Relaxed surfaces of Tm3Pt5 (Cmcm)

Miller indices refer to the conventional cell with roughly a = 9.1 Å, b = 7.1 Å, c = 9.6 Å. A slab's termination, or an adsorbate's site, needn't be the most stable one. Unless it was free, the lattice is the bulk crystal's, which may come from another functional.

A (001) slab (10 Pt and 6 Tm atoms), relaxed in r2SCAN with the first 8 atoms held:
16
Lattice="5.717 0 0 -1.3799 5.548 0 0 0 22.8429" pbc="T T F"
Pt 0.807 1.033 9.581
Tm 3.616 1.643 10.018
Tm 0.721 3.905 10.018
Pt 3.53 4.515 10.456
Pt 3.142 0.041 12.387
Tm 0.49 0.627 12.387
Pt 2.238 2.863 12.387
Pt -0.719 3.059 12.387
Tm 3.954 5.058 7.597
Pt 5.047 2.595 7.813
Pt 1.3 5.524 7.813
Pt 2.152 2.753 7.877
Pt 3.522 4.506 14.422
Tm 3.597 1.65 14.626
Tm 0.733 3.889 14.626
Pt 0.832 1.064 15.108

A (001) slab (10 Pt and 6 Tm atoms), relaxed in r2SCAN with the first 8 atoms held:
16
Lattice="5.717 0 0 -1.3799 5.548 0 0 0 22.8429" pbc="T T F"
Tm 3.954 5.058 6.347
Pt 5.047 2.595 6.563
Pt 2.152 2.753 6.627
Pt 1.3 5.524 6.563
Pt 0.807 1.033 8.331
Tm 3.616 1.643 8.768
Tm 0.721 3.905 8.768
Pt 3.53 4.515 9.206
Pt 2.218 2.837 11.094
Tm 0.47 0.601 11.222
Pt 4.956 3.048 11.158
Pt 1.761 5.546 11.158
Pt 3.475 4.446 13.209
Tm 3.521 1.596 13.387
Tm 0.699 3.802 13.387
Pt 0.769 0.984 13.958

A (001) slab (10 Pt and 6 Tm atoms), relaxed in r2SCAN with the first 8 atoms held:
16
Lattice="5.717 0 0 -1.3799 5.548 0 0 0 22.8429" pbc="T T F"
Pt 0.832 1.064 6.485
Tm 3.597 1.65 6.967
Tm 0.733 3.889 6.967
Pt 3.522 4.506 7.171
Pt 3.142 0.041 9.206
Tm 0.49 0.627 9.206
Pt 2.238 2.863 9.206
Pt -0.719 3.059 9.206
Pt 3.53 4.515 11.17
Tm 3.619 1.636 11.589
Tm 0.714 3.906 11.589
Pt 0.776 0.992 12.046
Pt 2.14 2.738 13.719
Pt 5.037 2.59 13.794
Pt 1.297 5.514 13.794
Tm 3.943 5.043 14.035

A (001) slab with H added as an adsorbate (1 H, 20 Pt and 12 Tm atoms), relaxed in r2SCAN with the first 16 atoms held:
33
Lattice="4.3372 5.548 0 -7.0969 5.548 0 0 0 22.8429" pbc="T T F"
Tm -1.763 5.058 6.347
Tm 3.954 5.058 6.347
Pt -0.67 2.595 6.563
Pt 2.152 2.753 6.627
Pt -4.417 5.524 6.563
Pt 1.3 5.524 6.563
Pt -2.05 8.143 6.563
Pt 0.772 8.301 6.627
Pt 0.807 1.033 8.331
Pt -0.572 6.581 8.331
Tm -2.101 1.643 8.768
Tm -4.996 3.905 8.768
Tm 0.721 3.905 8.768
Tm -3.481 7.191 8.768
Pt -2.187 4.515 9.206
Pt 3.53 4.515 9.206
Pt -3.509 2.825 11.073
Pt 2.223 2.844 11.134
Pt 1.731 5.533 11.137
Pt -2.145 8.563 11.137
Tm 0.473 0.605 11.232
Pt -0.772 3.035 11.166
Pt -3.965 5.531 11.166
Tm -0.928 6.127 11.226
Pt 3.489 4.462 13.124
Pt -2.264 4.417 13.221
Tm 0.669 3.767 13.388
Tm -3.602 7.106 13.388
Tm 2.096 7.121 13.369
Tm -0.693 9.3 13.369
Pt -0.643 6.491 13.975
Pt 0.666 0.852 14.112
H 1.619 2.071 14.75

A (001) slab with H added as an adsorbate (1 H, 20 Pt and 12 Tm atoms), relaxed in r2SCAN with the first 16 atoms held:
33
Lattice="4.3372 5.548 0 -7.0969 5.548 0 0 0 22.8429" pbc="T T F"
Tm -1.763 5.058 6.347
Tm 3.954 5.058 6.347
Pt -0.67 2.595 6.563
Pt 2.152 2.753 6.627
Pt -4.417 5.524 6.563
Pt 1.3 5.524 6.563
Pt -2.05 8.143 6.563
Pt 0.772 8.301 6.627
Pt 0.807 1.033 8.331
Pt -0.572 6.581 8.331
Tm -2.101 1.643 8.768
Tm -4.996 3.905 8.768
Tm 0.721 3.905 8.768
Tm -3.481 7.191 8.768
Pt -2.187 4.515 9.206
Pt 3.53 4.515 9.206
Pt -3.492 2.834 11.094
Pt 2.211 2.851 11.101
Pt -0.752 3.033 11.145
Pt -3.934 5.545 11.161
Pt 1.758 5.545 11.159
Tm -6.604 6.138 11.216
Tm -0.926 6.175 11.224
Pt -2.167 8.657 11.218
Pt -2.234 4.411 13.204
Pt -3.613 9.911 13.281
Tm 0.676 3.78 13.39
Tm -3.597 7.121 13.406
Tm 2.134 7.105 13.387
Tm -0.659 9.325 13.413
Pt -6.299 6.534 13.966
Pt -0.627 6.51 13.964
H 2.599 4.877 14.582

A (001) slab with CO added as an adsorbate (1 C, 1 O, 20 Pt and 12 Tm atoms), relaxed in r2SCAN with the first 16 atoms held:
34
Lattice="4.3372 5.548 0 -7.0969 5.548 0 0 0 22.8429" pbc="T T F"
Pt 0.832 1.064 6.485
Pt -0.548 6.612 6.485
Tm 0.733 3.889 6.967
Tm -3.5 7.198 6.967
Tm 2.217 7.198 6.967
Tm -0.647 9.437 6.967
Pt -2.195 4.506 7.171
Pt 3.522 4.506 7.171
Tm 0.49 0.627 9.206
Pt -3.479 2.863 9.206
Pt 2.238 2.863 9.206
Pt -0.719 3.059 9.206
Pt -3.955 5.589 9.206
Pt 1.762 5.589 9.206
Tm -0.89 6.175 9.206
Pt -2.099 8.607 9.206
Pt -2.208 4.527 11.19
Pt 3.511 4.516 11.171
Tm -0.645 9.401 11.483
Tm 0.697 3.878 11.551
Tm -3.486 7.196 11.648
Tm 2.221 7.185 11.592
Pt 0.788 1.013 12.038
Pt -0.684 6.509 12.181
Pt -0.59 2.659 13.829
Pt -4.738 5.119 13.82
Pt 0.866 8.137 13.774
Pt 1.047 5.165 13.905
Tm 3.75 5.138 13.993
Pt -4.899 8.033 14.033
Pt -1.859 8.31 14.005
Tm -1.96 5.011 14.193
C -3.281 7.307 14.925
O -3.028 6.447 15.772

A (001) slab with CO added as an adsorbate (1 C, 1 O, 20 Pt and 12 Tm atoms), relaxed in r2SCAN with the first 16 atoms held:
34
Lattice="4.3372 5.548 0 -7.0969 5.548 0 0 0 22.8429" pbc="T T F"
Pt 0.832 1.064 6.485
Pt -0.548 6.612 6.485
Tm 0.733 3.889 6.967
Tm -3.5 7.198 6.967
Tm 2.217 7.198 6.967
Tm -0.647 9.437 6.967
Pt -2.195 4.506 7.171
Pt 3.522 4.506 7.171
Tm 0.49 0.627 9.206
Pt -3.479 2.863 9.206
Pt 2.238 2.863 9.206
Pt -0.719 3.059 9.206
Pt -3.955 5.589 9.206
Pt 1.762 5.589 9.206
Tm -0.89 6.175 9.206
Pt -2.099 8.607 9.206
Pt -2.199 4.51 11.149
Pt -3.58 10.044 11.155
Tm -0.652 9.414 11.548
Tm 0.699 3.863 11.578
Tm 2.205 7.163 11.615
Tm -3.502 7.179 11.654
Pt -6.309 6.533 12.042
Pt -0.706 6.535 12.125
Pt -0.644 2.576 13.815
Pt 0.759 8.139 13.792
Pt -4.653 5.226 13.874
Pt 1.103 5.315 13.852
Tm -1.942 4.932 14.029
Tm 3.793 5.039 13.954
Pt -4.977 8.074 13.95
Pt -1.96 8.117 14.047
C -3.514 8.123 15.34
O -3.543 7.978 16.512

A (001) slab with CO added as an adsorbate (1 C, 1 O, 20 Pt and 12 Tm atoms), relaxed in r2SCAN with the first 16 atoms held:
34
Lattice="4.3372 5.548 0 -7.0969 5.548 0 0 0 22.8429" pbc="T T F"
Pt 0.832 1.064 6.485
Pt -0.548 6.612 6.485
Tm 0.733 3.889 6.967
Tm -3.5 7.198 6.967
Tm 2.217 7.198 6.967
Tm -0.647 9.437 6.967
Pt -2.195 4.506 7.171
Pt 3.522 4.506 7.171
Tm 0.49 0.627 9.206
Pt -3.479 2.863 9.206
Pt 2.238 2.863 9.206
Pt -0.719 3.059 9.206
Pt -3.955 5.589 9.206
Pt 1.762 5.589 9.206
Tm -0.89 6.175 9.206
Pt -2.099 8.607 9.206
Pt 3.524 4.522 11.334
Pt -2.141 4.521 11.414
Tm -2.065 1.654 11.512
Tm -5.001 4.003 11.484
Tm 0.73 4 11.52
Tm -3.45 7.214 11.522
Pt 0.784 1.121 12.018
Pt -0.582 6.698 11.975
Pt -3.509 2.906 13.587
Pt -0.736 3.007 13.737
Pt -4.317 5.574 13.654
Pt 1.349 5.663 13.719
Pt -2.074 8.412 13.669
Pt 2.212 2.945 13.809
Tm 4.019 5.352 14.213
Tm -1.669 5.565 14.169
C 0.705 2.281 14.908
O 0.565 1.362 15.711

A (001) slab with CO added as an adsorbate (1 C, 1 O, 20 Pt and 12 Tm atoms), relaxed in r2SCAN with the first 16 atoms held:
34
Lattice="4.3372 5.548 0 -7.0969 5.548 0 0 0 22.8429" pbc="T T F"
Pt 0.832 1.064 6.485
Pt -0.548 6.612 6.485
Tm 0.733 3.889 6.967
Tm -3.5 7.198 6.967
Tm 2.217 7.198 6.967
Tm -0.647 9.437 6.967
Pt -2.195 4.506 7.171
Pt 3.522 4.506 7.171
Tm 0.49 0.627 9.206
Pt -3.479 2.863 9.206
Pt 2.238 2.863 9.206
Pt -0.719 3.059 9.206
Pt -3.955 5.589 9.206
Pt 1.762 5.589 9.206
Tm -0.89 6.175 9.206
Pt -2.099 8.607 9.206
Pt -2.201 4.499 11.152
Pt 3.537 4.525 11.15
Tm 0.687 3.887 11.633
Tm -3.489 7.153 11.637
Tm 2.212 7.162 11.58
Tm -0.68 9.421 11.577
Pt -0.63 6.509 12.036
Pt -6.288 6.581 12.096
Pt 0.73 8.234 13.742
Pt -0.798 2.479 13.834
Pt -4.514 5.348 13.839
Tm 3.85 4.937 13.942
Pt 1.21 5.525 13.855
Pt -2.012 8.075 13.853
Tm -1.839 4.97 14.015
Pt -5.117 8.066 14.046
C -4.679 8.572 15.792
O -4.464 8.815 16.897

A (001) slab (20 Pt and 12 Tm atoms), relaxed in r2SCAN with the first 16 atoms held:
32
Lattice="4.3372 5.548 0 -7.0969 5.548 0 0 0 22.8429" pbc="T T F"
Pt 0.832 1.064 6.485
Pt -0.548 6.612 6.485
Tm 0.733 3.889 6.967
Tm -3.5 7.198 6.967
Tm 2.217 7.198 6.967
Tm -0.647 9.437 6.967
Pt -2.195 4.506 7.171
Pt 3.522 4.506 7.171
Tm 0.49 0.627 9.206
Pt -3.479 2.863 9.206
Pt 2.238 2.863 9.206
Pt -0.719 3.059 9.206
Pt -3.955 5.589 9.206
Pt 1.762 5.589 9.206
Tm -0.89 6.175 9.206
Pt -2.099 8.607 9.206
Pt -2.189 4.516 11.167
Pt 3.529 4.516 11.168
Tm 0.714 3.905 11.591
Tm -3.483 7.184 11.596
Tm 2.234 7.185 11.598
Tm -0.666 9.453 11.592
Pt 0.771 0.994 12.045
Pt -0.609 6.542 12.045
Pt -4.959 8.28 13.729
Pt 0.757 8.281 13.73
Pt -0.674 2.593 13.8
Pt -4.441 5.507 13.803
Pt 1.275 5.506 13.804
Pt -2.057 8.14 13.8
Tm -1.795 5.039 14.03
Tm 3.922 5.04 14.031

A (111) slab (20 Pt and 12 Tm atoms), relaxed in r2SCAN:
32
Lattice="5.717 0 0 1.3799 10.9786 0 0 0 23.5348" pbc="T T F"
Pt 6.313 7.069 7.679
Tm 0.707 2.252 8.059
Pt 4.963 4.752 8.125
Pt 3.473 1.428 8.258
Pt 2.118 4.724 8.327
Tm 3.421 7.368 8.361
Pt 3.153 10.291 8.435
Tm 6.13 9.731 8.453
Tm 3.853 3.508 10.197
Pt 5.27 0.89 10.334
Tm 6.36 6.211 10.284
Pt 1.135 3.272 10.611
Pt 2.125 8.833 10.605
Pt 4.873 8.772 10.729
Tm 2.311 0.481 10.825
Pt 3.497 6.271 11.024
Pt 5.178 4.471 12.511
Tm 6.364 10.262 12.71
Pt 3.802 1.97 12.805
Pt 0.833 1.91 12.93
Pt 1.823 7.471 12.924
Pt 3.404 9.853 13.201
Tm 2.314 4.532 13.25
Tm 4.821 7.235 13.338
Pt 5.521 0.451 15.1
Tm 2.545 1.012 15.081
Tm 5.254 3.375 15.174
Pt 0.84 6.018 15.208
Pt 5.201 9.315 15.276
Pt 3.712 5.99 15.41
Tm 2.251 8.49 15.475
Pt 2.361 3.673 15.856

A (111) slab with H added as an adsorbate (1 H, 40 Pt and 24 Tm atoms), relaxed in r2SCAN with the first 32 atoms held:
65
Lattice="-11.4341 0 0 4.3372 -10.9786 0 0 0 23.5348" pbc="T T F"
Pt -6.501 -3.91 6.429
Pt -0.784 -3.91 6.429
Tm -6.39 -8.726 6.809
Tm -0.673 -8.726 6.809
Pt -7.851 -6.226 6.875
Pt -2.134 -6.226 6.875
Pt -3.624 -9.551 7.008
Pt 2.093 -9.551 7.008
Pt -4.979 -6.255 7.077
Pt 0.738 -6.255 7.077
Tm -9.393 -3.611 7.111
Tm -3.676 -3.611 7.111
Tm -6.684 -1.248 7.203
Tm -0.967 -1.248 7.203
Pt -9.661 -0.688 7.185
Pt -3.944 -0.688 7.185
Tm -3.244 -7.471 8.947
Tm 2.473 -7.471 8.947
Tm -6.454 -4.768 9.034
Tm -0.737 -4.768 9.034
Pt -1.826 -10.089 9.084
Pt 3.891 -10.089 9.084
Pt -5.962 -7.707 9.361
Pt -0.245 -7.707 9.361
Pt -4.972 -2.146 9.355
Pt 0.745 -2.146 9.355
Pt -7.941 -2.206 9.479
Pt -2.224 -2.206 9.479
Tm -4.786 -10.498 9.575
Tm 0.931 -10.498 9.575
Pt -9.317 -4.707 9.774
Pt -3.6 -4.707 9.774
Pt -7.634 -6.514 11.268
Pt -1.913 -6.508 11.263
Tm -6.449 -0.704 11.458
Tm -0.741 -0.731 11.45
Pt -3.293 -8.983 11.57
Pt 2.421 -9.016 11.572
Pt -6.264 -9.051 11.694
Pt -0.542 -9.065 11.685
Pt -5.266 -3.491 11.677
Pt 0.434 -3.515 11.672
Pt -9.412 -1.135 11.937
Tm -4.785 -6.423 12.002
Tm 0.943 -6.441 12.008
Pt -3.699 -1.095 11.965
Tm -7.986 -3.741 12.077
Tm -2.286 -3.748 12.075
Pt 4.123 -10.557 13.821
Tm -4.557 -9.953 13.812
Pt -1.572 -10.514 13.856
Tm 1.175 -9.973 13.854
Tm -7.55 -7.594 13.946
Tm -1.815 -7.591 13.932
Pt -6.253 -4.93 13.984
Pt -0.552 -4.942 13.972
Pt -1.911 -1.738 14.044
Pt -7.625 -1.639 14.002
Pt -9.071 -4.983 14.16
Pt -3.351 -5.017 14.201
Tm -4.857 -2.479 14.235
Tm 0.874 -2.484 14.223
Pt 0.996 -7.291 14.61
Pt -4.76 -7.19 14.73
H -5.423 -8.495 15.438

A (111) slab with H added as an adsorbate (1 H, 40 Pt and 24 Tm atoms), relaxed in r2SCAN with the first 32 atoms held:
65
Lattice="-11.4341 0 0 4.3372 -10.9786 0 0 0 23.5348" pbc="T T F"
Pt -6.501 -3.91 6.429
Pt -0.784 -3.91 6.429
Tm -6.39 -8.726 6.809
Tm -0.673 -8.726 6.809
Pt -7.851 -6.226 6.875
Pt -2.134 -6.226 6.875
Pt -3.624 -9.551 7.008
Pt 2.093 -9.551 7.008
Pt -4.979 -6.255 7.077
Pt 0.738 -6.255 7.077
Tm -9.393 -3.611 7.111
Tm -3.676 -3.611 7.111
Tm -6.684 -1.248 7.203
Tm -0.967 -1.248 7.203
Pt -9.661 -0.688 7.185
Pt -3.944 -0.688 7.185
Tm -3.244 -7.471 8.947
Tm 2.473 -7.471 8.947
Tm -6.454 -4.768 9.034
Tm -0.737 -4.768 9.034
Pt -1.826 -10.089 9.084
Pt 3.891 -10.089 9.084
Pt -5.962 -7.707 9.361
Pt -0.245 -7.707 9.361
Pt -4.972 -2.146 9.355
Pt 0.745 -2.146 9.355
Pt -7.941 -2.206 9.479
Pt -2.224 -2.206 9.479
Tm -4.786 -10.498 9.575
Tm 0.931 -10.498 9.575
Pt -9.317 -4.707 9.774
Pt -3.6 -4.707 9.774
Pt -7.635 -6.498 11.259
Pt -1.918 -6.501 11.266
Tm -6.447 -0.709 11.45
Pt 2.43 -9.007 11.549
Tm -0.733 -0.72 11.453
Pt -3.289 -9.005 11.556
Pt -6.259 -9.07 11.677
Pt -0.543 -9.061 11.676
Pt -5.245 -3.503 11.69
Pt 0.447 -3.517 11.696
Pt -9.412 -1.114 11.943
Pt -3.692 -1.112 11.945
Tm -4.795 -6.464 11.985
Tm 0.946 -6.453 11.995
Tm -7.976 -3.723 12.072
Tm -2.281 -3.744 12.112
Pt -1.576 -10.5 13.844
Pt 4.157 -10.52 13.843
Tm -4.547 -9.952 13.834
Tm 1.168 -9.947 13.826
Tm -7.565 -7.589 13.917
Tm -1.835 -7.596 13.901
Pt -6.25 -4.943 13.947
Pt -0.519 -4.896 14.005
Pt -7.623 -1.636 14.021
Pt -1.904 -1.628 14.021
Pt -9.099 -4.983 14.111
Pt -3.494 -4.902 14.22
Tm -4.87 -2.404 14.238
Tm 0.89 -2.437 14.227
Pt -4.74 -7.297 14.597
Pt 0.984 -7.292 14.609
H -1.938 -5.218 15.015

A (111) slab with H added as an adsorbate (1 H, 40 Pt and 24 Tm atoms), relaxed in r2SCAN with the first 32 atoms held:
65
Lattice="-11.4341 0 0 4.3372 -10.9786 0 0 0 23.5348" pbc="T T F"
Pt -6.501 -3.91 6.429
Pt -0.784 -3.91 6.429
Tm -6.39 -8.726 6.809
Tm -0.673 -8.726 6.809
Pt -7.851 -6.226 6.875
Pt -2.134 -6.226 6.875
Pt -3.624 -9.551 7.008
Pt 2.093 -9.551 7.008
Pt -4.979 -6.255 7.077
Pt 0.738 -6.255 7.077
Tm -9.393 -3.611 7.111
Tm -3.676 -3.611 7.111
Tm -6.684 -1.248 7.203
Tm -0.967 -1.248 7.203
Pt -9.661 -0.688 7.185
Pt -3.944 -0.688 7.185
Tm -3.244 -7.471 8.947
Tm 2.473 -7.471 8.947
Tm -6.454 -4.768 9.034
Tm -0.737 -4.768 9.034
Pt -1.826 -10.089 9.084
Pt 3.891 -10.089 9.084
Pt -5.962 -7.707 9.361
Pt -0.245 -7.707 9.361
Pt -4.972 -2.146 9.355
Pt 0.745 -2.146 9.355
Pt -7.941 -2.206 9.479
Pt -2.224 -2.206 9.479
Tm -4.786 -10.498 9.575
Tm 0.931 -10.498 9.575
Pt -9.317 -4.707 9.774
Pt -3.6 -4.707 9.774
Pt -7.631 -6.506 11.264
Pt -1.923 -6.518 11.254
Tm -0.733 -0.716 11.448
Tm -6.448 -0.721 11.462
Pt -3.304 -9.011 11.552
Pt 2.424 -9.004 11.558
Pt -6.268 -9.075 11.696
Pt -0.563 -9.068 11.667
Pt -5.287 -3.523 11.667
Pt 0.439 -3.495 11.674
Pt -3.671 -1.181 11.926
Tm -4.778 -6.449 12.012
Tm 0.935 -6.439 12.006
Pt -9.412 -1.103 11.958
Tm -2.274 -3.776 12.105
Tm -7.997 -3.739 12.083
Pt -1.593 -10.514 13.85
Tm -4.517 -9.943 13.848
Tm 1.126 -9.933 13.796
Pt -7.247 -10.501 13.857
Tm -7.561 -7.578 13.924
Tm -1.841 -7.582 13.928
Pt -6.259 -4.956 13.963
Pt -0.533 -4.949 13.981
Pt -7.616 -1.662 14.027
Pt -1.972 -1.584 14.015
Pt -9.098 -4.967 14.168
Pt -3.369 -4.994 14.195
Tm -4.852 -2.498 14.218
Tm 0.891 -2.494 14.204
Pt -4.74 -7.295 14.623
Pt 0.985 -7.287 14.617
H -0.708 -0.755 15.038

A (111) slab with CO added as an adsorbate (1 C, 1 O, 40 Pt and 24 Tm atoms), relaxed in r2SCAN with the first 32 atoms held:
66
Lattice="-11.4341 0 0 4.3372 -10.9786 0 0 0 23.5348" pbc="T T F"
Pt -6.501 -3.91 6.429
Pt -0.784 -3.91 6.429
Tm -6.39 -8.726 6.809
Tm -0.673 -8.726 6.809
Pt -7.851 -6.226 6.875
Pt -2.134 -6.226 6.875
Pt -3.624 -9.551 7.008
Pt 2.093 -9.551 7.008
Pt -4.979 -6.255 7.077
Pt 0.738 -6.255 7.077
Tm -9.393 -3.611 7.111
Tm -3.676 -3.611 7.111
Tm -6.684 -1.248 7.203
Tm -0.967 -1.248 7.203
Pt -9.661 -0.688 7.185
Pt -3.944 -0.688 7.185
Tm -3.244 -7.471 8.947
Tm 2.473 -7.471 8.947
Tm -6.454 -4.768 9.034
Tm -0.737 -4.768 9.034
Pt -1.826 -10.089 9.084
Pt 3.891 -10.089 9.084
Pt -5.962 -7.707 9.361
Pt -0.245 -7.707 9.361
Pt -4.972 -2.146 9.355
Pt 0.745 -2.146 9.355
Pt -7.941 -2.206 9.479
Pt -2.224 -2.206 9.479
Tm -4.786 -10.498 9.575
Tm 0.931 -10.498 9.575
Pt -9.317 -4.707 9.774
Pt -3.6 -4.707 9.774
Pt -7.658 -6.532 11.258
Pt -1.931 -6.501 11.261
Tm -0.703 -0.722 11.449
Tm -6.463 -0.729 11.457
Pt -3.335 -9.002 11.554
Pt 2.404 -9.027 11.592
Pt -0.594 -9.069 11.656
Pt -6.283 -9.05 11.684
Pt -5.271 -3.495 11.671
Pt 0.413 -3.52 11.67
Tm 0.92 -6.467 12.01
Tm -4.796 -6.422 12.004
Pt -9.404 -1.197 11.952
Pt -3.68 -1.121 11.963
Tm -7.972 -3.779 12.077
Tm -2.295 -3.739 12.112
Pt -1.656 -10.502 13.841
Tm -4.591 -9.973 13.817
Tm 1.046 -9.865 13.836
Pt 4.018 -10.28 13.866
Tm -1.897 -7.603 13.928
Pt -0.562 -4.994 13.937
Tm -7.56 -7.479 13.978
Pt -6.245 -4.91 14.005
Pt -7.611 -1.696 14.019
Pt -1.991 -1.493 14.044
Pt -9.053 -5.034 14.196
Pt -3.399 -5.004 14.163
Tm -4.854 -2.474 14.24
Tm 0.975 -2.677 14.313
Pt -4.754 -7.313 14.609
Pt 0.914 -7.261 14.66
C -0.528 -0.754 15.2
O 0.265 -1.273 15.991

A (111) slab with CO added as an adsorbate (1 C, 1 O, 40 Pt and 24 Tm atoms), relaxed in r2SCAN with the first 32 atoms held:
66
Lattice="-11.4341 0 0 4.3372 -10.9786 0 0 0 23.5348" pbc="T T F"
Pt -6.501 -3.91 6.429
Pt -0.784 -3.91 6.429
Tm -6.39 -8.726 6.809
Tm -0.673 -8.726 6.809
Pt -7.851 -6.226 6.875
Pt -2.134 -6.226 6.875
Pt -3.624 -9.551 7.008
Pt 2.093 -9.551 7.008
Pt -4.979 -6.255 7.077
Pt 0.738 -6.255 7.077
Tm -9.393 -3.611 7.111
Tm -3.676 -3.611 7.111
Tm -6.684 -1.248 7.203
Tm -0.967 -1.248 7.203
Pt -9.661 -0.688 7.185
Pt -3.944 -0.688 7.185
Tm -3.244 -7.471 8.947
Tm 2.473 -7.471 8.947
Tm -6.454 -4.768 9.034
Tm -0.737 -4.768 9.034
Pt -1.826 -10.089 9.084
Pt 3.891 -10.089 9.084
Pt -5.962 -7.707 9.361
Pt -0.245 -7.707 9.361
Pt -4.972 -2.146 9.355
Pt 0.745 -2.146 9.355
Pt -7.941 -2.206 9.479
Pt -2.224 -2.206 9.479
Tm -4.786 -10.498 9.575
Tm 0.931 -10.498 9.575
Pt -9.317 -4.707 9.774
Pt -3.6 -4.707 9.774
Pt -7.621 -6.481 11.282
Pt -1.921 -6.504 11.255
Tm -0.737 -0.713 11.44
Pt 2.437 -8.997 11.549
Tm -6.445 -0.723 11.454
Pt -3.285 -9.012 11.555
Pt -6.248 -9.073 11.672
Pt -0.541 -9.056 11.682
Pt -5.296 -3.551 11.722
Pt 0.466 -3.495 11.694
Pt -3.693 -1.168 11.914
Tm -4.753 -6.472 11.995
Tm 0.918 -6.464 11.959
Pt -9.418 -1.089 11.955
Tm -8.035 -3.724 12.103
Tm -2.255 -3.749 12.079
Pt -1.563 -10.503 13.843
Pt 4.15 -10.522 13.84
Tm 1.173 -9.98 13.807
Tm -4.537 -9.941 13.842
Tm -7.536 -7.653 13.878
Tm -1.843 -7.566 13.916
Pt -0.494 -4.933 13.983
Pt -1.919 -1.653 14.014
Pt -7.616 -1.623 14.016
Pt -3.385 -4.954 14.145
Pt -6.3 -4.837 14.079
Tm -4.805 -2.396 14.233
Tm 0.835 -2.363 14.246
Pt -9.175 -4.868 14.347
Pt -4.738 -7.265 14.606
Pt 1.012 -7.291 14.552
C -7.578 -4.922 15.606
O -7.548 -4.884 16.779

A (111) slab with CO added as an adsorbate (1 C, 1 O, 40 Pt and 24 Tm atoms), relaxed in r2SCAN with the first 32 atoms held:
66
Lattice="-11.4341 0 0 4.3372 -10.9786 0 0 0 23.5348" pbc="T T F"
Pt -6.501 -3.91 6.429
Pt -0.784 -3.91 6.429
Tm -6.39 -8.726 6.809
Tm -0.673 -8.726 6.809
Pt -7.851 -6.226 6.875
Pt -2.134 -6.226 6.875
Pt -3.624 -9.551 7.008
Pt 2.093 -9.551 7.008
Pt -4.979 -6.255 7.077
Pt 0.738 -6.255 7.077
Tm -9.393 -3.611 7.111
Tm -3.676 -3.611 7.111
Tm -6.684 -1.248 7.203
Tm -0.967 -1.248 7.203
Pt -9.661 -0.688 7.185
Pt -3.944 -0.688 7.185
Tm -3.244 -7.471 8.947
Tm 2.473 -7.471 8.947
Tm -6.454 -4.768 9.034
Tm -0.737 -4.768 9.034
Pt -1.826 -10.089 9.084
Pt 3.891 -10.089 9.084
Pt -5.962 -7.707 9.361
Pt -0.245 -7.707 9.361
Pt -4.972 -2.146 9.355
Pt 0.745 -2.146 9.355
Pt -7.941 -2.206 9.479
Pt -2.224 -2.206 9.479
Tm -4.786 -10.498 9.575
Tm 0.931 -10.498 9.575
Pt -9.317 -4.707 9.774
Pt -3.6 -4.707 9.774
Pt -7.65 -6.523 11.249
Pt -1.908 -6.481 11.275
Tm -6.446 -0.712 11.427
Tm -0.732 -0.733 11.436
Pt -3.279 -8.985 11.529
Pt 2.402 -9.04 11.587
Pt 0.366 -3.545 11.649
Pt -6.286 -9.052 11.675
Pt -0.54 -9.069 11.679
Pt -5.267 -3.484 11.684
Pt -9.432 -1.21 11.876
Tm -4.799 -6.458 11.952
Tm 0.956 -6.476 11.998
Pt -3.669 -1.085 12.026
Tm -7.975 -3.77 12.089
Tm -2.351 -3.745 12.176
Pt -1.615 -10.523 13.832
Pt 4.09 -10.512 13.827
Tm -4.573 -9.96 13.754
Tm 1.145 -9.941 13.889
Tm -7.591 -7.575 13.914
Tm -1.817 -7.617 13.918
Pt -0.448 -5.001 13.925
Pt -6.21 -4.981 13.962
Pt -7.773 -1.585 14.016
Pt -9.051 -5.001 14.173
Tm 0.866 -2.488 14.204
Pt -1.854 -1.674 14.17
Tm -5.131 -2.38 14.314
Pt -3.284 -4.995 14.392
Pt -4.68 -7.278 14.554
Pt 1.002 -7.307 14.643
C -2.83 -3.149 15.094
O -3.648 -2.77 15.969

A (111) slab with CO added as an adsorbate (1 C, 1 O, 40 Pt and 24 Tm atoms), relaxed in r2SCAN with the first 32 atoms held:
66
Lattice="-11.4341 0 0 4.3372 -10.9786 0 0 0 23.5348" pbc="T T F"
Pt -6.501 -3.91 6.429
Pt -0.784 -3.91 6.429
Tm -6.39 -8.726 6.809
Tm -0.673 -8.726 6.809
Pt -7.851 -6.226 6.875
Pt -2.134 -6.226 6.875
Pt -3.624 -9.551 7.008
Pt 2.093 -9.551 7.008
Pt -4.979 -6.255 7.077
Pt 0.738 -6.255 7.077
Tm -9.393 -3.611 7.111
Tm -3.676 -3.611 7.111
Tm -6.684 -1.248 7.203
Tm -0.967 -1.248 7.203
Pt -9.661 -0.688 7.185
Pt -3.944 -0.688 7.185
Tm -3.244 -7.471 8.947
Tm 2.473 -7.471 8.947
Tm -6.454 -4.768 9.034
Tm -0.737 -4.768 9.034
Pt -1.826 -10.089 9.084
Pt 3.891 -10.089 9.084
Pt -5.962 -7.707 9.361
Pt -0.245 -7.707 9.361
Pt -4.972 -2.146 9.355
Pt 0.745 -2.146 9.355
Pt -7.941 -2.206 9.479
Pt -2.224 -2.206 9.479
Tm -4.786 -10.498 9.575
Tm 0.931 -10.498 9.575
Pt -9.317 -4.707 9.774
Pt -3.6 -4.707 9.774
Pt -7.659 -6.515 11.263
Pt -1.942 -6.524 11.256
Tm -0.706 -0.711 11.404
Tm -6.426 -0.727 11.461
Pt -3.335 -9.027 11.569
Pt 2.384 -9.007 11.569
Pt -6.295 -9.057 11.678
Pt -0.593 -9.07 11.67
Pt -5.269 -3.492 11.683
Pt 0.428 -3.491 11.682
Pt -9.385 -1.132 11.924
Tm -4.808 -6.452 12
Tm 0.909 -6.439 12.012
Tm -2.28 -3.787 12.11
Tm -7.99 -3.745 12.084
Pt -3.527 -1.213 12.05
Pt -1.679 -10.504 13.85
Pt 4.045 -10.522 13.801
Tm -4.622 -9.973 13.835
Tm 1.056 -9.899 13.834
Tm -7.611 -7.575 13.931
Tm -1.902 -7.579 13.931
Pt -6.294 -4.976 13.969
Pt -0.559 -4.944 13.981
Pt -7.679 -1.67 14.058
Pt -3.418 -5.019 14.175
Pt -9.138 -4.937 14.162
Tm 0.832 -2.456 14.197
Tm -4.951 -2.509 14.255
Pt -2.133 -1.622 14.331
Pt -4.805 -7.322 14.608
Pt 0.942 -7.261 14.637
C -1.813 -2.04 16.114
O -1.648 -2.272 17.23
